Relaxed structures from a DFT study of Al-Re divacancy in Al6Re (Cmcm)

They can include metastable forms and reference structures, such as a clean host or a free molecule. Learned potentials proposed many of the starting structures, and made any amorphous part.

A periodic cell (Al191Re31), relaxed in r2SCAN:
222
Lattice="0 -13.1459 -8.9986 0 13.1459 -8.9986 15.1801 0 8.9986" pbc="T T T"
Al 0.008 -0.854 -17.086
Re 0.001 -3.006 -15.757
Al 1.389 1.378 -15.679
Al 3.795 2.123 -13.977
Al 1.337 -3.247 -13.494
Al 2.439 -0.195 -13.497
Al 5.151 -0.196 -13.497
Al 1.33 3.277 -13.51
Al 0.012 -5.698 -12.62
Al 0.014 0.848 -12.588
Al 7.576 0.847 -12.588
Al 3.795 -2.509 -12.442
Al 8.952 -1.357 -11.266
Re 3.795 -0.298 -11.256
Al 2.427 1.912 -11.277
Al 5.164 1.912 -11.277
Re 0.01 3.003 -11.262
Re 7.58 3.003 -11.262
Al 1.39 5.205 -11.299
Re 3.795 6.31 -11.299
Re 0.009 9.575 -11.258
Al 1.374 -7.93 -11.179
Al 2.416 -4.644 -11.241
Al 5.175 -4.644 -11.241
Al 1.39 -1.403 -11.166
Al 6.2 -1.403 -11.166
Al 3.795 4.073 -10.123
Al 0.007 0.869 -9.911
Al 7.583 0.869 -9.911
Al 0.012 7.46 -9.868
Al 3.795 -2.464 -9.649
Al 1.341 -9.903 -8.97
Al 2.435 -6.455 -8.976
Al 5.156 -6.455 -8.976
Al 1.38 -3.384 -8.97
Al 6.211 -3.385 -8.97
Al 8.895 -3.275 -9.01
Al 2.476 0.017 -9.011
Al 5.115 0.017 -9.011
Al 10.054 0.006 -9.006
Al 12.715 -0.011 -9.001
Al 1.348 3.305 -9.014
Al 6.242 3.305 -9.014
Al 8.911 3.269 -9.001
Al 2.477 6.511 -9.012
Al 5.114 6.511 -9.012
Al 1.327 9.877 -9.003
Al 0.064 -7.456 -8.112
Al 7.526 -7.456 -8.112
Al 11.38 -4.147 -8.099
Al 0.011 -0.871 -8.102
Al 7.58 -0.871 -8.103
Al 11.386 2.418 -8.096
Al 3.795 2.462 -8.106
Al -0.001 5.69 -8.099
Al 7.591 5.69 -8.099
Al 3.795 8.961 -8.129
Al 3.795 -10.634 -7.899
Re 11.393 -6.29 -6.76
Al 1.366 -5.187 -6.799
Al 6.224 -5.187 -6.799
Al 8.97 -5.209 -6.765
Re 7.606 -2.998 -6.756
Al 2.43 -1.957 -6.793
Al 5.161 -1.957 -6.793
Al 10.011 -1.915 -6.752
Al 12.749 -1.927 -6.755
Re 3.795 0.282 -6.764
Re 11.384 0.281 -6.754
Al 1.38 1.369 -6.754
Al 6.21 1.369 -6.754
Al 8.952 1.356 -6.755
Al 13.814 1.364 -6.761
Al 10.019 4.643 -6.754
Al 12.767 4.661 -6.752
Al 1.379 7.935 -6.755
Al 6.211 7.935 -6.754
Al 8.955 7.941 -6.759
Al 2.43 11.22 -6.792
Al 5.16 11.22 -6.792
Re 3.795 -12.855 -6.729
Re 0.001 -9.577 -6.739
Re 7.59 -9.577 -6.739
Al 2.41 -8.363 -6.712
Al 5.18 -8.363 -6.712
Re 0.001 3.566 -6.748
Re 7.59 3.566 -6.748
Al 2.425 4.651 -6.744
Al 5.166 4.651 -6.744
Re 3.795 6.85 -6.744
Al 3.795 -4.172 -5.681
Al 0.058 -7.389 -5.458
Al 7.532 -7.389 -5.458
Al 11.379 -4.15 -5.417
Al 0.017 -0.867 -5.418
Al 7.574 -0.866 -5.418
Al 15.144 -0.869 -5.417
Al 3.795 2.429 -5.403
Al 11.385 2.42 -5.415
Al 7.594 5.703 -5.417
Al 3.795 9.017 -5.423
Al 6.26 -9.869 -4.511
Al 8.914 -9.86 -4.5
Al 10.056 -6.579 -4.518
Al 12.714 -6.565 -4.507
Al 2.428 -6.362 -4.521
Al 5.163 -6.362 -4.521
Al 1.362 -3.35 -4.533
Al 6.228 -3.349 -4.533
Al 8.9 -3.287 -4.505
Al 13.852 -3.295 -4.506
Al 2.475 -0.01 -4.512
Al 5.116 -0.01 -4.512
Al 10.049 0.009 -4.504
Al 12.709 0.012 -4.501
Al 1.336 3.305 -4.491
Al 6.254 3.305 -4.491
Al 8.917 3.279 -4.5
Al 13.857 3.286 -4.5
Al 2.476 6.55 -4.479
Al 5.114 6.55 -4.479
Al 10.056 6.581 -4.507
Al 12.715 6.567 -4.518
Al 6.254 9.899 -4.495
Al 8.919 9.851 -4.506
Al 3.795 -8.675 -4.049
Al 11.382 -8.995 -3.601
Al 3.795 -2.451 -3.649
Al 11.381 -2.413 -3.607
Al 0.013 0.87 -3.6
Al 7.577 0.87 -3.6
Al 11.388 4.151 -3.601
Al 7.579 7.448 -3.622
Al 11.389 10.733 -3.607
Al 7.649 -5.745 -3.525
Al 3.795 4.129 -3.497
Al 15.122 7.401 -3.525
Al 10.01 -11.23 -2.261
Al 6.201 -7.941 -2.3
Al 13.803 -7.946 -2.297
Re 11.373 -6.856 -2.26
Al 12.747 -4.651 -2.262
Re 7.581 -3.571 -2.259
Re 15.166 -3.577 -2.255
Al 1.386 -1.368 -2.262
Al 6.205 -1.368 -2.262
Al 8.95 -1.364 -2.262
Al 13.818 -1.357 -2.267
Re 3.795 -0.276 -2.253
Re 11.38 -0.284 -2.254
Al 2.432 1.928 -2.262
Al 5.159 1.928 -2.262
Al 12.761 1.916 -2.261
Al 8.967 5.2 -2.297
Re 11.398 6.29 -2.26
Al 10.024 8.495 -2.262
Re 7.605 9.569 -2.254
Re 11.39 12.862 -2.254
Al 12.757 -11.223 -2.25
Al 8.954 -7.949 -2.202
Al 2.429 -4.633 -2.187
Al 5.162 -4.633 -2.186
Al 10.015 -4.64 -2.248
Al 10.013 1.922 -2.25
Re 0.005 3.006 -2.242
Re 7.585 3.006 -2.242
Al 6.217 5.216 -2.181
Al 13.817 5.197 -2.202
Re 3.795 6.303 -2.195
Al 12.755 8.506 -2.248
Al 15.121 -5.734 -0.961
Al 7.65 7.411 -0.961
Al 11.378 -8.999 -0.916
Al 7.578 -5.686 -0.87
Al 3.795 -2.398 -0.913
Al 11.39 -2.422 -0.921
Al -0.001 0.856 -0.921
Al 7.592 0.856 -0.921
Al 11.392 4.147 -0.916
Al 11.38 10.724 -0.921
Al 3.795 4.22 -0.762
Al 13.857 -9.847 -0.001
Al 10.051 -6.558 -0.006
Al 12.706 -6.608 -0.004
Al 6.263 -3.269 -0.004
Al 8.921 -3.273 -0.01
Al 13.876 -3.274 -0.012
Al 2.472 0.045 0.004
Al 5.118 0.045 0.004
Al 10.056 -0.011 -0.003
Al 12.717 0.006 -0.007
Al 6.25 3.243 0.029
Al 8.914 3.299 -0.001
Al 13.86 3.269 -0.003
Al 10.064 6.538 -0.003
Al 12.719 6.588 -0.007
Al 13.849 9.873 -0.01
Al 11.391 -4.147 0.9
Al 7.583 -0.854 0.911
Al 11.385 2.417 0.903
Re 11.377 -6.29 2.239
Al 13.8 -5.209 2.234
Re 7.59 -3.006 2.241
Re 15.165 -2.998 2.243
Al 10.022 -1.927 2.244
Al 12.759 -1.915 2.247
Re 11.387 0.281 2.245
Al 8.957 1.364 2.237
Al 13.819 1.356 2.244
Al 12.752 4.643 2.244
Al 10.004 4.661 2.247
Al 13.815 7.941 2.24
Al 6.201 1.377 2.318
Al 11.391 -4.15 3.582
Al 7.627 -0.869 3.581
Al 11.386 2.42 3.583
Al 15.176 5.703 3.581
Al 13.87 -3.287 4.493
Al 10.062 0.012 4.498
Al 12.721 0.009 4.495
Al 13.854 3.279 4.499
Al 13.82 -1.364 6.736

A periodic cell (Al191Re31), relaxed in r2SCAN:
222
Lattice="0 -13.1459 -8.9986 0 13.1459 -8.9986 15.1801 0 8.9986" pbc="T T T"
Al 1.389 1.377 -15.823
Re 0 -3.005 -15.744
Al 0.008 -0.854 -14.414
Al 1.327 -3.269 -13.5
Al 2.472 0.047 -13.509
Al 5.118 0.047 -13.509
Al 1.341 3.243 -13.533
Al 3.795 4.218 -12.741
Al 0.013 -5.687 -12.634
Al 3.795 -2.397 -12.591
Al -0.001 0.857 -12.584
Al 7.592 0.857 -12.583
Al 2.429 -4.632 -11.318
Al 5.162 -4.632 -11.318
Re 3.795 -0.275 -11.251
Re 0.006 3.007 -11.262
Re 7.585 3.007 -11.262
Al 1.374 5.216 -11.323
Re 3.795 6.303 -11.309
Al 1.39 -7.941 -11.203
Re 0.009 -3.57 -11.245
Al 1.386 -1.368 -11.243
Al 6.205 -1.368 -11.243
Al 8.95 -1.364 -11.242
Al 2.432 1.928 -11.241
Al 5.159 1.928 -11.241
Al 3.795 4.13 -10.007
Al 3.795 -2.451 -9.855
Al 0.013 0.87 -9.904
Al 7.577 0.87 -9.904
Al 0.011 7.449 -9.881
Al 3.795 -8.674 -9.453
Al 1.33 -9.869 -8.993
Al 2.428 -6.361 -8.983
Al 5.162 -6.361 -8.983
Al 1.362 -3.349 -8.972
Al 6.228 -3.349 -8.971
Al 8.9 -3.286 -8.999
Al 2.475 -0.01 -8.992
Al 5.115 -0.01 -8.992
Al 10.049 0.009 -9
Al 12.709 0.013 -9.004
Al 1.336 3.305 -9.013
Al 6.254 3.305 -9.013
Al 8.917 3.279 -9.004
Al 2.476 6.551 -9.025
Al 5.114 6.551 -9.025
Al 1.336 9.9 -9.008
Al 11.379 -4.149 -8.086
Al 0.016 -0.866 -8.085
Al 7.574 -0.866 -8.086
Al 15.143 -0.868 -8.086
Al 3.795 2.428 -8.101
Al 11.385 2.419 -8.09
Al 7.594 5.703 -8.088
Al 3.795 9.019 -8.079
Al 0.058 -7.389 -8.046
Al 7.532 -7.388 -8.046
Al 3.795 -4.171 -7.823
Re 3.795 -12.854 -6.776
Re 0.001 -9.576 -6.765
Re 7.59 -9.576 -6.765
Al 2.41 -8.36 -6.792
Al 5.181 -8.36 -6.792
Al 10.011 -1.915 -6.752
Re 11.384 0.282 -6.75
Re 0.001 3.567 -6.756
Re 7.59 3.567 -6.756
Al 10.018 4.643 -6.751
Al 2.425 4.651 -6.76
Al 5.165 4.651 -6.76
Al 12.767 4.661 -6.752
Re 3.795 6.85 -6.76
Re 11.393 -6.289 -6.744
Al 1.366 -5.187 -6.704
Al 6.225 -5.187 -6.704
Al 8.97 -5.209 -6.739
Re 7.606 -2.998 -6.748
Al 2.429 -1.956 -6.711
Al 5.161 -1.956 -6.711
Al 12.748 -1.926 -6.748
Re 3.795 0.282 -6.74
Al 1.38 1.369 -6.75
Al 6.21 1.37 -6.75
Al 8.952 1.357 -6.749
Al 13.814 1.365 -6.743
Al 1.379 7.935 -6.749
Al 6.211 7.935 -6.749
Al 8.955 7.941 -6.745
Al 2.43 11.22 -6.71
Al 5.16 11.22 -6.71
Al 3.795 -10.632 -5.608
Al 0.064 -7.455 -5.392
Al 7.527 -7.455 -5.392
Al 11.379 -4.148 -5.404
Al 0.011 -0.871 -5.401
Al 7.579 -0.871 -5.401
Al 11.385 2.419 -5.409
Al 3.795 2.462 -5.398
Al -0.001 5.691 -5.406
Al 7.591 5.691 -5.406
Al 3.795 8.96 -5.374
Al 6.25 -9.903 -4.535
Al 8.914 -9.847 -4.505
Al 10.064 -6.608 -4.502
Al 12.72 -6.557 -4.499
Al 2.434 -6.455 -4.528
Al 5.156 -6.454 -4.528
Al 1.38 -3.385 -4.534
Al 6.211 -3.385 -4.534
Al 8.895 -3.275 -4.494
Al 13.849 -3.273 -4.496
Al 2.476 0.018 -4.493
Al 5.115 0.018 -4.493
Al 10.054 0.008 -4.499
Al 12.715 -0.009 -4.503
Al 1.348 3.306 -4.49
Al 6.242 3.306 -4.49
Al 8.911 3.27 -4.503
Al 13.856 3.299 -4.505
Al 2.477 6.51 -4.492
Al 5.114 6.51 -4.492
Al 12.706 6.538 -4.502
Al 10.051 6.588 -4.499
Al 6.264 9.877 -4.501
Al 8.921 9.873 -4.496
Al 3.795 -2.464 -3.855
Al 11.392 -8.999 -3.589
Al 11.38 -2.421 -3.586
Al 0.007 0.869 -3.594
Al 7.583 0.87 -3.594
Al 11.378 4.147 -3.589
Al 7.578 7.46 -3.635
Al 11.39 10.725 -3.586
Al 7.65 -5.735 -3.544
Al 15.121 7.411 -3.544
Al 3.795 4.073 -3.38
Al 10.013 -11.223 -2.255
Al 6.217 -7.929 -2.324
Al 13.817 -7.95 -2.304
Al 2.415 -4.644 -2.263
Al 5.176 -4.644 -2.263
Al 12.755 -4.64 -2.258
Re 7.605 -3.576 -2.251
Al 1.39 -1.403 -2.339
Al 6.2 -1.403 -2.339
Re 11.39 -0.284 -2.252
Al 12.757 1.923 -2.256
Al 8.953 5.196 -2.304
Al 10.015 8.506 -2.258
Re 15.165 9.569 -2.251
Re 11.38 12.862 -2.252
Al 12.761 -11.23 -2.244
Al 8.967 -7.946 -2.208
Re 11.398 -6.856 -2.246
Al 10.024 -4.651 -2.244
Al 8.952 -1.356 -2.239
Al 13.82 -1.364 -2.244
Re 3.795 -0.298 -2.248
Al 2.426 1.911 -2.228
Al 5.164 1.911 -2.228
Al 10.009 1.916 -2.244
Re 0.011 3.003 -2.242
Re 7.579 3.004 -2.242
Al 6.201 5.205 -2.205
Al 13.803 5.2 -2.208
Re 3.795 6.31 -2.204
Re 11.372 6.29 -2.246
Al 12.746 8.495 -2.244
Re 7.581 9.576 -2.246
Al 3.795 -2.51 -1.062
Al 15.121 -5.744 -0.98
Al 7.649 7.402 -0.98
Al 11.388 -8.995 -0.904
Al 7.579 -5.697 -0.883
Al 11.389 -2.413 -0.9
Al 0.014 0.847 -0.917
Al 7.576 0.847 -0.917
Al 11.382 4.151 -0.904
Al 11.381 10.733 -0.9
Al 13.857 -9.861 -0.006
Al 10.056 -6.565 0.001
Al 12.715 -6.578 0.012
Al 8.919 -3.294 0.001
Al 13.87 -3.286 0
Al 6.254 -3.246 -0.01
Al 2.439 -0.198 -0.007
Al 5.152 -0.198 -0.007
Al 10.062 0.013 -0.005
Al 12.721 0.008 -0.002
Al 6.26 3.277 0.006
Al 8.913 3.285 -0.006
Al 13.854 3.279 -0.006
Al 10.056 6.568 0.012
Al 12.714 6.581 0.001
Al 13.851 9.852 0
Al 3.795 2.119 0.465
Al 11.391 -4.149 0.912
Al 7.628 -0.868 0.913
Al 11.385 2.419 0.909
Al 15.176 5.703 0.911
Al 12.759 -1.915 2.247
Re 11.387 0.281 2.248
Al 6.201 1.378 2.174
Al 13.819 1.357 2.249
Al 12.752 4.643 2.248
Al 10.004 4.661 2.246
Re 11.377 -6.29 2.254
Al 13.8 -5.209 2.259
Re 7.59 -3.005 2.253
Re 15.164 -2.998 2.25
Al 10.022 -1.926 2.25
Al 8.957 1.365 2.256
Al 13.815 7.941 2.253
Al 11.391 -4.148 3.594
Al 7.583 -0.854 3.583
Al 11.385 2.419 3.589
Al 13.876 -3.275 4.505
Al 10.056 -0.01 4.496
Al 12.717 0.008 4.5
Al 13.86 3.269 4.495
Al 13.818 -1.356 6.76

A periodic cell (Al191Re31), relaxed in r2SCAN:
222
Lattice="0 -13.1459 -8.9986 0 13.1459 -8.9986 15.1801 0 8.9986" pbc="T T T"
Al 0 -0.843 -16.993
Al 1.364 1.358 -15.759
Re 0 -3.017 -15.691
Al 0.001 -0.933 -14.258
Al 1.361 -3.407 -13.473
Al 2.455 0.045 -13.466
Al 5.119 -0.013 -13.496
Al 1.323 3.239 -13.492
Al 3.73 -2.404 -12.609
Al 7.59 0.869 -12.593
Al 3.787 4.141 -12.586
Al 0 7.472 -12.626
Al 0 0.775 -12.398
Al 1.366 -7.903 -11.291
Al 2.43 -4.672 -11.296
Al 5.175 -4.651 -11.262
Al 8.957 -1.357 -11.251
Al 5.162 1.922 -11.258
Re 7.592 3.005 -11.251
Al 1.365 5.212 -11.29
Re 3.795 6.292 -11.255
Al 1.385 -1.495 -11.208
Al 6.209 -1.375 -11.248
Re 3.795 -0.283 -11.236
Al 2.406 1.909 -11.178
Re 0 2.995 -11.226
Re 0 9.583 -11.241
Al 0 -5.687 -10.178
Al 3.737 -2.47 -9.955
Al 7.59 0.866 -9.912
Al 3.831 4.154 -9.915
Al 0 7.415 -9.92
Al 0.001 1.16 -9.481
Al 1.321 -9.848 -9.009
Al 5.105 -6.573 -9.002
Al 2.433 -6.511 -9.029
Al 1.367 -3.497 -9.018
Al 6.261 -3.281 -9.014
Al 8.919 -3.294 -9.004
Al 2.466 0.01 -9.008
Al 5.119 0.001 -8.997
Al 10.058 0.007 -8.997
Al 12.721 -0.018 -8.988
Al 6.266 3.273 -8.998
Al 8.926 3.277 -9.001
Al 1.355 3.48 -8.995
Al 2.459 6.532 -8.992
Al 5.124 6.581 -9.003
Al 1.319 9.884 -8.975
Al 0 -1.184 -8.544
Al 3.782 -10.73 -8.098
Al 0 -7.408 -8.146
Al 7.586 -7.446 -8.103
Al 11.396 -4.162 -8.119
Al 7.587 -0.865 -8.098
Al 3.781 2.439 -8.085
Al 11.398 2.416 -8.097
Al 7.594 5.699 -8.103
Al 3.784 8.984 -8.119
Al 3.853 -4.115 -8.022
Al 0 5.795 -7.941
Re 0 -9.584 -6.75
Re 7.585 -9.576 -6.751
Al 2.41 -8.491 -6.758
Al 5.155 -8.495 -6.759
Re 3.786 -6.289 -6.756
Re 11.37 -6.283 -6.751
Al 8.951 -5.209 -6.759
Re 0 -3.024 -6.798
Re 7.578 -3.003 -6.756
Al 2.406 -1.919 -6.797
Al 10.008 -1.914 -6.794
Re 3.785 0.283 -6.76
Al 1.368 1.375 -6.776
Al 6.215 1.371 -6.758
Al 13.817 1.358 -6.759
Re 0 3.585 -6.753
Re 7.595 3.57 -6.751
Al 5.157 4.643 -6.764
Al 10.025 4.65 -6.758
Al 12.771 4.655 -6.759
Re 3.81 6.863 -6.752
Al 6.229 7.937 -6.759
Al 5.172 11.232 -6.794
Re 3.79 -12.866 -6.739
Al 1.367 -5.227 -6.683
Al 6.22 -5.22 -6.744
Al 5.158 -1.91 -6.699
Al 12.758 -1.93 -6.679
Re 11.39 0.28 -6.739
Al 8.962 1.364 -6.747
Al 2.405 4.689 -6.664
Al 1.38 7.93 -6.739
Al 8.96 7.926 -6.744
Al 2.421 11.216 -6.677
Al 0 -0.786 -5.622
Al 11.326 -4.126 -5.457
Al 3.855 9.021 -5.458
Al 3.797 -10.716 -5.418
Al 0 -7.462 -5.41
Al 7.595 -7.438 -5.417
Al 3.783 -4.173 -5.367
Al 7.583 -0.861 -5.413
Al 3.788 2.417 -5.409
Al 11.384 2.43 -5.418
Al 7.585 5.708 -5.417
Al 0 5.751 -5.147
Al 8.922 -9.866 -4.504
Al 6.261 -9.848 -4.5
Al 2.468 -6.589 -4.501
Al 5.126 -6.588 -4.507
Al 10.08 -6.585 -4.508
Al 12.764 -6.475 -4.469
Al 13.819 -3.403 -4.474
Al 6.256 -3.302 -4.503
Al 8.911 -3.253 -4.5
Al 1.319 -3.224 -4.511
Al 2.447 -0.019 -4.512
Al 5.115 0.016 -4.499
Al 10.061 -0.011 -4.498
Al 12.725 0.042 -4.468
Al 13.857 3.242 -4.493
Al 1.32 3.268 -4.51
Al 6.259 3.28 -4.504
Al 8.92 3.297 -4.5
Al 5.1 6.561 -4.509
Al 10.054 6.559 -4.506
Al 12.712 6.555 -4.501
Al 2.415 6.673 -4.469
Al 8.924 9.843 -4.503
Al 6.269 9.895 -4.5
Al 11.396 -8.989 -3.602
Al 7.596 -5.712 -3.597
Al 3.796 -2.404 -3.597
Al 11.448 -2.404 -3.61
Al 0 0.825 -3.604
Al 7.59 0.868 -3.594
Al 11.392 4.141 -3.586
Al 3.784 4.158 -3.601
Al 7.584 7.434 -3.597
Al 11.384 10.742 -3.597
Al 10.024 -11.216 -2.253
Al 12.765 -11.229 -2.253
Al 6.227 -7.933 -2.253
Al 8.964 -7.945 -2.25
Al 13.815 -7.903 -2.291
Re 11.37 -6.862 -2.254
Al 5.16 -4.654 -2.257
Al 10.005 -4.651 -2.262
Al 12.751 -4.672 -2.298
Al 2.416 -4.649 -2.253
Re 7.582 -3.57 -2.258
Al 6.223 -1.357 -2.251
Al 8.971 -1.375 -2.251
Al 2.415 1.917 -2.252
Al 5.157 1.93 -2.254
Al 10.018 1.922 -2.259
Re 0 3.005 -2.262
Re 7.588 3.005 -2.252
Al 6.216 5.201 -2.25
Al 8.954 5.213 -2.254
Al 13.815 5.213 -2.291
Re 3.811 6.285 -2.254
Re 11.385 6.292 -2.256
Al 10.02 8.492 -2.256
Al 12.764 8.498 -2.253
Re 7.598 9.576 -2.258
Al 13.795 -1.496 -2.21
Al 1.37 -1.364 -2.242
Re 3.795 -0.28 -2.246
Re 11.385 -0.283 -2.238
Al 12.774 1.909 -2.181
Re 11.386 12.866 -2.247
Al 11.443 -2.47 -0.956
Al 11.402 -8.993 -0.917
Al 7.597 -5.71 -0.915
Al 3.8 -2.417 -0.915
Al 0 0.858 -0.901
Al 7.59 0.867 -0.913
Al 3.779 4.152 -0.917
Al 11.349 4.155 -0.916
Al 7.584 7.436 -0.915
Al 11.381 10.729 -0.915
Al 13.86 -9.849 -0.01
Al 10.076 -6.573 -0.003
Al 12.747 -6.509 -0.031
Al 13.813 -3.498 -0.019
Al 6.261 -3.295 -0.005
Al 8.92 -3.28 -0.016
Al 2.459 -0.02 0.011
Al 5.122 0.008 0.002
Al 10.061 -0.001 0.001
Al 12.714 0.01 -0.01
Al 6.254 3.277 -0.002
Al 8.914 3.275 0.001
Al 13.825 3.479 0.004
Al 12.722 6.535 0.007
Al 10.057 6.58 -0.004
Al 13.861 9.88 0.023
Al 7.593 -0.865 0.9
Al 11.398 2.439 0.913
Al 11.326 -4.115 0.977
Re 11.394 -6.289 2.243
Re 7.603 -3.003 2.243
Al 12.774 -1.919 2.201
Re 11.395 0.283 2.238
Al 8.965 1.371 2.24
Al 13.812 1.375 2.222
Al 10.023 4.643 2.235
Al 13.813 -5.227 2.316
Al 10.022 -1.91 2.3
Al 6.218 1.364 2.252
Al 12.775 4.689 2.334
Al 13.8 7.93 2.26
Al 11.398 -4.173 3.632
Al 7.597 -0.861 3.586
Al 11.392 2.417 3.589
Al 13.862 -3.223 4.488
Al 10.065 0.017 4.499
Al 12.733 -0.019 4.486
Al 13.86 3.269 4.489
Al 13.81 -1.364 6.757

A periodic cell (Al191Re31), relaxed in r2SCAN:
222
Lattice="0 -13.1459 -8.9986 0 13.1459 -8.9986 15.1801 0 8.9986" pbc="T T T"
Al 0 -0.857 -17.024
Re 0 -3.032 -15.703
Al 1.361 1.365 -15.743
Al 0.001 -0.952 -14.294
Al 1.38 -3.394 -13.53
Al 2.471 0.037 -13.492
Al 5.127 -0.005 -13.5
Al 1.329 3.33 -13.509
Al 3.741 -2.423 -12.578
Al 0 0.918 -12.631
Al 7.589 0.869 -12.589
Al 3.798 4.154 -12.591
Al 0 7.423 -12.597
Al 1.48 -8.011 -11.249
Al 2.501 -4.681 -11.249
Al 5.212 -4.668 -11.249
Al 0 -3.664 -11.249
Al 6.22 -1.371 -11.249
Al 8.966 -1.355 -11.249
Al 1.387 -1.289 -11.247
Re 3.807 -0.267 -11.249
Al 2.42 1.933 -11.249
Al 5.165 1.932 -11.249
Re 0 3.011 -11.249
Re 7.586 3.006 -11.249
Al 1.369 5.209 -11.249
Re 3.788 6.293 -11.249
Re 0 9.576 -11.248
Al 3.742 -2.424 -9.921
Al 0 0.921 -9.862
Al 7.589 0.869 -9.909
Al 3.798 4.153 -9.908
Al 0 7.422 -9.901
Al 1.331 -9.87 -8.986
Al 5.111 -6.577 -8.995
Al 2.424 -6.527 -9.03
Al 1.38 -3.39 -8.968
Al 6.27 -3.262 -9.013
Al 8.928 -3.293 -9.002
Al 2.472 0.036 -9.005
Al 5.127 -0.004 -8.998
Al 10.06 0.014 -9.001
Al 12.731 0.01 -8.994
Al 1.329 3.333 -8.989
Al 6.257 3.291 -8.999
Al 8.915 3.27 -8.997
Al 2.46 6.555 -8.989
Al 5.123 6.559 -8.998
Al 1.323 9.862 -8.988
Al 0 -7.399 -8.332
Al -0.001 -0.956 -8.209
Al 3.789 -10.735 -8.09
Al 7.585 -7.448 -8.094
Al 11.389 -4.174 -8.127
Al 7.596 -0.863 -8.094
Al 3.789 2.435 -8.083
Al 11.391 2.41 -8.091
Al 7.595 5.698 -8.094
Al 3.791 8.97 -8.128
Al 3.859 -4.134 -8.042
Al 0 5.748 -7.978
Re 0 -9.574 -6.76
Al 2.402 -8.47 -6.796
Re 3.81 -6.29 -6.752
Al 8.951 -5.218 -6.764
Re 0 -3.032 -6.794
Al 10.011 -1.911 -6.8
Al 12.752 -1.929 -6.759
Re 3.787 0.277 -6.76
Al 1.361 1.364 -6.756
Al 6.217 1.366 -6.757
Al 5.157 4.642 -6.75
Al 12.778 4.677 -6.797
Al 1.374 7.904 -6.752
Al 6.229 7.928 -6.764
Al 2.428 11.216 -6.757
Al 5.169 11.235 -6.801
Re 3.787 -12.869 -6.739
Re 7.59 -9.58 -6.75
Al 5.157 -8.504 -6.748
Re 11.371 -6.29 -6.747
Al 1.374 -5.241 -6.746
Al 6.229 -5.217 -6.734
Re 7.59 -3.003 -6.75
Al 2.428 -1.929 -6.74
Al 5.169 -1.911 -6.699
Re 11.393 0.277 -6.739
Al 8.963 1.366 -6.743
Al 13.819 1.365 -6.744
Re 0 3.571 -6.74
Re 7.59 3.566 -6.75
Al 10.023 4.641 -6.749
Al 2.402 4.676 -6.701
Re 3.81 6.856 -6.747
Al 8.951 7.928 -6.735
Al 0 -7.399 -5.52
Al 11.321 -4.134 -5.457
Al 0 -0.855 -5.476
Al 3.86 9.013 -5.458
Al 3.789 -10.712 -5.415
Al 7.595 -7.448 -5.405
Al 3.791 -4.174 -5.372
Al 7.584 -0.863 -5.406
Al 3.789 2.41 -5.409
Al 11.392 2.435 -5.417
Al 7.585 5.698 -5.405
Al 0 5.746 -5.166
Al 6.257 -9.855 -4.5
Al 8.915 -9.875 -4.503
Al 2.46 -6.588 -4.51
Al 5.123 -6.587 -4.5
Al 10.069 -6.578 -4.504
Al 12.756 -6.528 -4.468
Al 13.8 -3.389 -4.53
Al 1.323 -3.284 -4.51
Al 6.253 -3.293 -4.497
Al 8.91 -3.262 -4.486
Al 2.449 0.01 -4.505
Al 5.12 0.014 -4.499
Al 10.053 -0.004 -4.501
Al 12.709 0.035 -4.494
Al 1.331 3.273 -4.513
Al 6.265 3.27 -4.503
Al 8.923 3.291 -4.5
Al 13.852 3.332 -4.511
Al 2.423 6.622 -4.468
Al 5.11 6.569 -4.503
Al 10.057 6.559 -4.5
Al 12.72 6.556 -4.51
Al 6.269 9.885 -4.486
Al 8.927 9.853 -4.497
Al 11.362 -8.997 -3.604
Al 7.583 -5.71 -3.594
Al 3.791 -2.401 -3.598
Al 11.438 -2.424 -3.578
Al 0 0.877 -3.599
Al 7.592 0.869 -3.59
Al 3.818 4.151 -3.606
Al 11.383 4.153 -3.591
Al 7.597 7.436 -3.594
Al 11.389 10.746 -3.599
Al 10.014 -11.219 -2.25
Al 12.753 -11.209 -2.25
Al 6.216 -7.935 -2.25
Al 8.948 -7.94 -2.251
Re 11.367 -6.867 -2.25
Al 9.968 -4.669 -2.251
Re 7.572 -3.569 -2.25
Re 3.787 -0.274 -2.25
Re 11.373 -0.267 -2.25
Al 2.428 1.937 -2.25
Al 5.166 1.927 -2.251
Al 10.015 1.932 -2.25
Re 0 3.041 -2.25
Re 7.594 3.006 -2.25
Al 6.232 5.206 -2.25
Al 8.964 5.211 -2.251
Al 13.812 5.209 -2.251
Re 3.813 6.279 -2.25
Re 11.392 6.293 -2.25
Al 10.028 8.495 -2.251
Al 12.761 8.498 -2.25
Re 7.609 9.577 -2.25
Re 11.393 12.872 -2.25
Al 13.701 -8.011 -2.249
Al 5.153 -4.651 -2.25
Al 12.679 -4.681 -2.249
Al 2.419 -4.648 -2.25
Al 1.369 -1.365 -2.25
Al 6.214 -1.355 -2.25
Al 8.96 -1.371 -2.25
Al 13.793 -1.289 -2.248
Al 12.76 1.933 -2.25
Al 11.362 -8.995 -0.895
Al 7.583 -5.71 -0.907
Al 3.791 -2.4 -0.901
Al 11.439 -2.423 -0.92
Al 0 0.878 -0.9
Al 7.591 0.869 -0.91
Al 3.819 4.149 -0.897
Al 11.382 4.154 -0.908
Al 7.597 7.436 -0.907
Al 11.389 10.745 -0.902
Al 13.849 -9.872 0.012
Al 10.07 -6.577 0.003
Al 12.757 -6.523 -0.032
Al 13.8 -3.395 0.031
Al 6.253 -3.293 -0.003
Al 8.911 -3.261 -0.015
Al 2.449 0.01 0.005
Al 5.12 0.015 -0.002
Al 10.053 -0.005 0
Al 12.708 0.038 -0.007
Al 6.265 3.27 0.002
Al 8.923 3.291 0
Al 13.852 3.331 0.01
Al 10.057 6.56 0
Al 12.72 6.557 0.01
Al 13.857 9.861 0.01
Al 7.584 -0.863 0.905
Al 11.391 2.434 0.915
Al 11.32 -4.133 0.958
Re 11.37 -6.29 2.247
Re 7.59 -3.003 2.249
Re 11.392 0.277 2.238
Al 8.963 1.366 2.242
Al 13.819 1.364 2.243
Al 10.022 4.642 2.248
Al 13.806 7.905 2.246
Al 13.806 -5.242 2.252
Al 10.011 -1.911 2.3
Al 12.752 -1.929 2.257
Al 6.217 1.366 2.256
Al 12.778 4.676 2.296
Al 11.389 -4.176 3.628
Al 7.596 -0.863 3.593
Al 11.391 2.411 3.589
Al 13.857 -3.283 4.488
Al 10.061 0.015 4.5
Al 12.731 0.01 4.493
Al 13.849 3.274 4.486
Al 13.811 -1.365 6.748
